Relaxed surfaces of CaAu5Al (I-4m2)

Miller indices refer to the conventional cell with roughly a = 7.1 Å, c = 5.4 Å. A slab's termination, or an adsorbate's site, needn't be the most stable one. Unless it was free, the lattice is the bulk crystal's, which may come from another functional.

A (110) slab (2 Al, 10 Au and 2 Ca atoms), relaxed in RPBE with the first 7 atoms held:
14
Lattice="5.3753 0 0 2.6876 5.1036 0 0 0 23.209" pbc="T T F"
Ca 0 0 10.595
Au 2.688 2.018 10.595
Au 5.375 3.085 10.595
Au 2.688 0 12.614
Al 1.344 2.552 13.147
Au 4.031 2.552 13.147
Au 0 0 13.681
Au 0 0 7.629
Au 1.344 2.552 7.984
Au 2.688 0 8.278
Al 4.031 2.552 8.256
Ca 2.688 0 15.649
Au 5.403 2.047 15.772
Au 2.66 3.056 15.772

A (110) slab (2 Al, 10 Au and 2 Ca atoms), relaxed in RPBE with the first 7 atoms held:
14
Lattice="5.3753 0 0 2.6876 5.1036 0 0 0 23.209" pbc="T T F"
Au 0 0 6.379
Au 1.344 2.552 6.734
Au 2.688 0 7.028
Al 4.031 2.552 7.006
Ca 0 0 9.345
Au 2.688 2.018 9.345
Au 5.375 3.085 9.345
Au 2.688 0 11.403
Al 1.344 2.552 11.796
Au 4.031 2.552 11.966
Au 0 0 12.491
Ca 2.688 0 14.431
Au 5.409 2.036 14.577
Au 2.654 3.067 14.577

A (110) slab (2 Al, 10 Au and 2 Ca atoms), relaxed in RPBE with the first 7 atoms held:
14
Lattice="5.3753 0 0 2.6876 5.1036 0 0 0 23.209" pbc="T T F"
Au 5.403 2.047 6.187
Au 2.66 3.056 6.187
Ca 2.688 0 6.31
Au 0 0 8.278
Al 1.344 2.552 8.812
Au 4.031 2.552 8.812
Au 2.688 0 9.345
Ca 0 0 11.391
Au 2.687 1.943 11.413
Au 5.376 3.16 11.413
Au 2.688 0 13.728
Al 4.031 2.552 13.73
Au 1.344 2.552 14.003
Au 0 0 14.359

A (110) slab with CO added as an adsorbate (2 Al, 10 Au, 1 C, 2 Ca and 1 O atoms), relaxed in RPBE with the first 7 atoms held:
16
Lattice="5.3753 0 0 2.6876 5.1036 0 0 0 23.209" pbc="T T F"
Au 0 0 6.379
Au 1.344 2.552 6.734
Au 2.688 0 7.028
Al 4.031 2.552 7.006
Ca 0 0 9.345
Au 2.688 2.018 9.345
Au 5.375 3.085 9.345
Au 2.908 0.03 11.447
Al 6.606 2.68 11.707
Au 3.781 2.801 11.968
Au 0.214 0.404 12.521
Au 5.722 2.774 14.276
Ca 2.945 0.76 14.49
Au 2.995 3.771 14.79
C 3.105 1.365 17.119
O 3.167 1.696 18.211

A (110) slab with CO added as an adsorbate (2 Al, 10 Au, 1 C, 2 Ca and 1 O atoms), relaxed in RPBE with the first 7 atoms held:
16
Lattice="5.3753 0 0 2.6876 5.1036 0 0 0 23.209" pbc="T T F"
Au 5.403 2.047 6.187
Au 2.66 3.056 6.187
Ca 2.688 0 6.31
Au 0 0 8.278
Al 1.344 2.552 8.812
Au 4.031 2.552 8.812
Au 2.688 0 9.345
Au 2.455 2.081 11.284
Ca 5.217 0.161 11.384
Au 5.12 3.311 11.5
Au 2.793 0.23 13.664
Al 3.892 2.614 13.909
Au 6.528 2.592 13.868
Au 2.786 4.99 14.319
C 4.04 2.534 15.993
O 4.127 2.525 17.141

A (110) slab with CO added as an adsorbate (2 Al, 10 Au, 1 C, 2 Ca and 1 O atoms), relaxed in RPBE with the first 7 atoms held:
16
Lattice="5.3753 0 0 2.6876 5.1036 0 0 0 23.209" pbc="T T F"
Au 0 0 6.379
Au 1.344 2.552 6.734
Au 2.688 0 7.028
Al 4.031 2.552 7.006
Ca 0 0 9.345
Au 2.688 2.018 9.345
Au 5.375 3.085 9.345
Au 5.366 5.1 11.351
Al 1.338 2.541 11.868
Au 4.029 2.543 11.956
Au 8.055 5.09 12.526
Ca 5.369 5.093 14.363
Au 5.463 1.909 14.606
Au 2.589 3.172 14.614
C 4.032 2.55 16.099
O 4.044 2.569 17.278

A (110) slab (2 Al, 10 Au and 2 Ca atoms), relaxed in RPBE with the first 7 atoms held:
14
Lattice="5.3753 0 0 2.6876 5.1036 0 0 0 23.209" pbc="T T F"
Au 0 0 6.379
Au 1.344 2.552 6.734
Au 2.688 0 7.028
Al 4.031 2.552 7.006
Ca 0 0 9.345
Au 2.688 2.018 9.345
Au 5.375 3.085 9.345
Au 2.887 0.018 11.441
Al 6.591 2.683 11.72
Au 3.778 2.797 11.971
Au 5.573 0.405 12.513
Au 5.716 2.73 14.325
Ca 2.928 0.739 14.42
Au 2.993 3.759 14.799

A (110) slab (3 Al, 15 Au and 3 Ca atoms), relaxed in r2SCAN with the first 7 atoms held:
21
Lattice="5.2885 0 0 2.6442 5.0001 0 0 0 28.0408" pbc="T T F"
Au 2.644 0 12.51
Al 1.322 2.5 13.031
Au 3.966 2.5 13.031
Au 0 0 13.551
Ca 2.644 0 15.531
Au 5.288 1.979 15.531
Au 2.644 3.021 15.531
Au 0 0 7.621
Au 1.322 2.5 7.97
Al 3.966 2.5 8.201
Au 2.644 0 8.299
Ca 0 0 10.517
Au 2.642 1.925 10.504
Au 5.29 3.075 10.504
Au 0 0 17.565
Au 1.322 2.5 17.977
Al 3.966 2.5 18.01
Au 2.644 0 18.619
Ca 0 0 20.58
Au 2.662 2.034 20.561
Au 5.27 2.966 20.561

A (211) slab (8 Al, 40 Au and 8 Ca atoms), relaxed in r2SCAN with the first 22 atoms held:
56
Lattice="5.6562 0 0 -1.7608 17.2251 0 0 0 25.8764" pbc="T T F"
Ca 0 0 11.044
Ca 1.948 8.613 11.044
Au 3.184 5.56 11.299
Au -0.525 14.173 11.299
Au 0.356 5.258 11.722
Au 2.303 13.87 11.722
Au 2.67 1.15 11.864
Au 4.618 9.762 11.864
Au 0.514 2.657 12.938
Au 2.461 11.269 12.938
Al 4.776 7.161 13.08
Al 1.067 15.774 13.08
Au 1.948 6.859 13.503
Au 3.895 15.471 13.503
Ca 3.184 3.806 13.758
Ca -0.525 12.419 13.758
Au 4.42 0.754 14.013
Au 0.712 9.367 14.013
Au 1.592 0.452 14.437
Au 3.54 9.064 14.437
Au 0.198 4.956 14.578
Au 2.146 13.569 14.578
Au -0.386 16.393 8.019
Au 3.388 8.303 8.128
Al 2.327 16.622 8.068
Au 1.324 3.848 8.239
Al 0.275 8.684 8.192
Au 5.499 1.505 8.383
Ca 4.209 5.088 8.397
Au -0.973 10.889 8.442
Ca 0.661 13.517 8.392
Au 1.917 10.65 8.51
Au 1.403 6.491 8.632
Au 2.724 1.543 8.882
Au 3.445 14.508 9.046
Au -0.715 7.474 10.311
Au 1.216 16.083 10.338
Al 3.545 11.962 10.449
Au 4.489 3.04 10.684
Al 1.749 3.309 10.662
Au 0.655 11.654 10.822
Al 2.394 11.091 15.606
Au 3.606 6.386 15.651
Au -0.17 15.061 15.763
Al 0.271 2.299 15.869
Au 3.364 1.858 16.366
Au -0.778 10.481 16.408
Ca 0.728 7.478 16.507
Ca 2.541 16.073 16.47
Au 1.896 4.252 16.678
Au 3.783 13.069 16.771
Au 0.874 12.765 16.922
Au 4.673 4.226 16.968
Au 1.175 0.274 17.221
Au 3.481 8.278 17.589
Au 1.579 10.171 17.786

A (101) slab (8 Al, 40 Au and 8 Ca atoms), relaxed in r2SCAN with the first 30 atoms held:
56
Lattice="5.6562 0 0 -2.4723 11.039 0 0 0 31.9603" pbc="T T F"
Ca 3.184 1.98 11.745
Ca 1.948 7.499 11.745
Al -0.88 5.235 12.804
Al -2.117 10.754 12.804
Au 0.198 2.578 13.024
Au 1.948 4.763 13.024
Au -1.038 8.097 13.024
Au 0.712 10.282 13.024
Au 1.948 1.177 14.701
Au 3.697 3.362 14.701
Au 0.712 6.696 14.701
Au 2.461 8.881 14.701
Au 4.776 0.705 14.921
Au 3.54 6.225 14.921
Ca 0.712 3.96 15.98
Ca -0.525 9.479 15.98
Al 3.54 1.695 17.039
Al 2.303 7.214 17.039
Au 0.712 1.223 17.259
Au 3.382 4.558 17.259
Au -0.525 6.743 17.259
Au 2.146 10.077 17.259
Au -0.525 3.157 18.936
Au 1.225 5.342 18.936
Au -1.761 8.676 18.936
Au -0.011 10.861 18.936
Au 2.303 2.685 19.156
Au 1.067 8.204 19.156
Ca 5.132 0.42 20.215
Ca 3.895 5.94 20.215
Ca 3.173 10.964 7.716
Au 2.767 0.498 8.515
Au 3.446 8.187 8.539
Al 0.305 8.894 8.556
Au 4.58 2.653 8.675
Al 1.638 2.796 8.821
Au 1.277 6.584 8.901
Au 3.007 4.599 10.004
Au 1.851 10.181 10.44
Au 0.506 1.232 10.568
Au 0.273 4.226 10.648
Au -0.946 6.714 10.604
Au -0.971 9.656 10.707
Al 1.043 3.696 21.296
Al -0.116 9.142 21.318
Au 2.099 1.171 21.473
Au 4.025 3.182 21.464
Au 0.974 6.404 21.494
Au 2.566 8.673 21.519
Au -1.156 7.33 22.997
Au -1.487 10.261 23.139
Au 1.355 10.672 23.082
Au 2.759 5.132 23.173
Au -0.066 1.783 23.38
Au -0.111 4.606 23.423
Ca 2.735 2.383 24.193

A (321) slab (6 Al, 30 Au and 6 Ca atoms), relaxed in r2SCAN with the first 16 atoms held:
42
Lattice="5.6562 0 0 -0.5246 12.7122 0 0 0 26.1487" pbc="T T F"
Al 4.776 7.431 11.188
Au 2.67 1.298 11.283
Au 0.712 9.785 11.628
Au 1.948 7.226 11.666
Au 0.514 3 12.011
Au 3.54 9.58 12.107
Ca 3.184 4.298 12.567
Al 2.303 11.729 13.026
Au 0.198 5.597 13.122
Au 4.42 1.371 13.467
Au 5.132 11.524 13.505
Au 1.592 1.166 13.946
Au 3.697 7.298 13.85
Ca 0.712 8.596 14.406
Al 0.356 3.315 14.865
Au 3.382 9.895 14.961
Au -0.008 1.212 7.947
Au 1.01 11.553 7.909
Al 3.575 11.894 7.939
Au 2.77 1.399 8.122
Au 4.731 7.349 8.684
Ca 1.929 8.63 8.941
Au 4.732 10.023 9.146
Al 1.592 3.097 9.576
Au 4.451 2.983 9.729
Au 3.042 5.376 9.713
Au 0.319 5.312 10.184
Au 2.507 11.448 10.294
Ca 0.049 0.053 10.743
Au 1.941 5.542 15.341
Au 3.252 3.006 15.448
Au 4.744 5.48 15.673
Au 0.718 11.583 16.035
Ca 4.013 0.05 16.36
Au 1.053 1.578 16.707
Al 3.36 7.331 17.021
Au 4.906 9.426 17.208
Au 2.034 9.532 17.295
Au 0.784 7.07 17.447
Au 4.578 2.841 17.914
Ca 1.667 4.189 18.109
Au 4.348 5.507 18.541
